Relaxed crystal structures

ZnCl2 (P42/nmc), relaxed in rev-vdW-DF2:
{"group": "P4_2/nmc", "origin": 2, "cell": {"a": 3.683, "c": 10.681}, "sites": [["Zn", "2a", 0.75, 0.25, 0.75], ["Cl", "4d", 0.25, 0.25, 0.1222]]}

ZnCl2 (I-42d), relaxed in rev-vdW-DF2:
{"group": "I-42d", "cell": {"a": 5.343, "c": 10.343}, "sites": [["Zn", "4a", 0, 0, 0], ["Cl", "8d", 0.2502, 0.25, 0.125]]}

ZnCl2 (I4/mcm), relaxed in rev-vdW-DF2:
{"group": "I4/mcm", "cell": {"a": 7.283, "c": 6.229}, "sites": [["Zn", "4b", 0, 0.5, 0.25], ["Cl", "8h", 0.1648, 0.6648, 0]]}

MgZnCl4 (I-4), relaxed in rev-vdW-DF2:
{"group": "I-4", "cell": {"a": 5.412, "c": 10.621}, "sites": [["Zn", "2a", 0, 0, 0], ["Mg", "2c", 0, 0.5, 0.25], ["Cl", "8g", 0.2487, 0.2417, 0.1233]]}

ZnCl2 (Pna21), relaxed in rev-vdW-DF2:
{"group": "Pna2_1", "cell": {"a": 6.408, "b": 7.561, "c": 6.109}, "sites": [["Zn", "4a", 0.0831, 0.1247, 0.375], ["Cl", "4a", 0.0762, 0.1266, -0.0003], ["Cl", "4a", 0.0813, 0.6264, 0.0017]]}

MgZn2Cl6 (I212121), relaxed in rev-vdW-DF2:
{"group": "I2_12_12_1", "cell": {"a": 16.136, "b": 5.374, "c": 10.564}, "sites": [["Mg", "4c", 0, 0.25, 0.1176], ["Zn", "8d", 0.3294, 0.2472, 0.1284], ["Cl", "4a", 0.9171, 0, 0.25], ["Cl", "4a", 0.2457, 0, 0.25], ["Cl", "4a", 0.5884, 0, 0.25], ["Cl", "4b", 0.25, 0.4948, 0], ["Cl", "8d", 0.086, -0.0023, -0.0096]]}
